Relaxed structures: In0.25Ga0.75As/AlAs0.75Sb0.25 on In0.25Ga0.75As(001)

Each layer is strained to the substrate's lattice, and an alloy is one quasirandom cell.

A superlattice of the two layers (Al24As42Ga17In7Sb6), relaxed in r2SCAN:
96
Lattice="8.1459 0 0 0 8.1459 0 0 0 34.7277" pbc="T T T"
Ga 8.1 4.054 0.607
In 8.127 0.008 0.656
Ga 4.119 3.976 0.697
Ga 4.099 0.091 0.752
As 2.013 4.046 1.96
As 2.111 0.026 2.108
As 6.129 4.039 2.146
As 6.046 0.03 2.241
In 2.021 2.078 3.649
Ga 6.118 2.054 3.648
In 2.048 6.069 3.591
Ga 6.093 6.091 3.565
As 4.163 2.052 5.128
As 4.183 6.093 5.079
As 8.034 6.104 5.061
As 8.049 2.041 5.152
Ga 4.124 4.093 6.482
Ga 8.089 4.103 6.494
Ga 4.124 8.125 6.48
Ga 8.094 8.115 6.491
As 2.049 4.164 7.793
As 2.039 8.052 7.814
As 6.091 4.079 7.926
As 6.106 8.143 7.949
In 2.058 2.049 9.314
Ga 6.094 2.056 9.317
Ga 2.059 6.092 9.3
Ga 6.097 6.093 9.316
As 8.137 6.02 10.664
As 4.095 6.106 10.74
As 4.186 2.038 10.833
As 8.039 2.133 10.755
Ga 4.12 4.098 12.187
Ga 8.091 4.101 12.188
Ga 4.146 8.121 12.176
In 8.078 8.124 12.189
As 2.035 4.084 13.482
As 2.142 8.14 13.519
As 6.099 4.104 13.686
As 6.009 8.123 13.773
In 2.071 2.036 15.076
Ga 6.074 2.058 15.109
In 2.054 6.116 15.104
Ga 6.082 6.094 15.167
As 8.062 2.017 16.543
As 4.156 2.039 16.642
As 8.066 6.131 16.613
As 4.144 6.114 16.666
Al 0.041 4.045 17.91
Al 8.104 0.033 17.996
Al 4.02 4.071 18.002
Al 4.113 0.009 18.052
As 2.013 0.028 19.365
As 1.999 4.045 19.379
As 6.135 0.034 19.491
Sb 6.139 4.055 19.517
Al 1.945 6.115 20.726
Al 2.022 2.028 20.828
Al 6.233 6.224 20.949
Al 6.118 1.939 21.04
As 0.071 2.019 22.34
As 3.999 2.016 22.324
As 0.093 6.128 22.337
Sb 4.014 6.121 22.322
Al 0.11 4.07 23.731
Al 0.129 0.003 23.75
Al 3.94 0.096 23.833
Al 3.957 3.969 23.811
As 2.01 0.014 25.297
Sb 6.128 0.012 25.271
As 2.012 4.058 25.294
Sb 6.126 4.058 25.278
Al 2.017 2.019 26.701
Al 2.03 6.126 26.683
Al 6.126 2.032 26.909
Al 6.109 6.112 26.887
As 0.069 2.016 28.192
As 4.005 2.007 28.174
As 0.064 6.129 28.191
As 4.003 6.138 28.173
Al 0.129 4.059 29.536
Al 3.936 4.073 29.509
Al 0.044 0.015 29.62
Al 4.031 -0.001 29.63
As 6.122 0.026 30.983
Sb 6.094 4.056 30.962
As 2.027 0.013 31.082
As 2.045 4.051 31.051
Al 1.97 6.092 32.427
Al 6.2 6.202 32.426
Al 2.056 2.043 32.505
Al 6.091 1.955 32.513
As 8.136 2.106 33.845
As 8.144 6.032 33.866
As 4.086 2.009 33.952
Sb 4.098 6.13 33.963
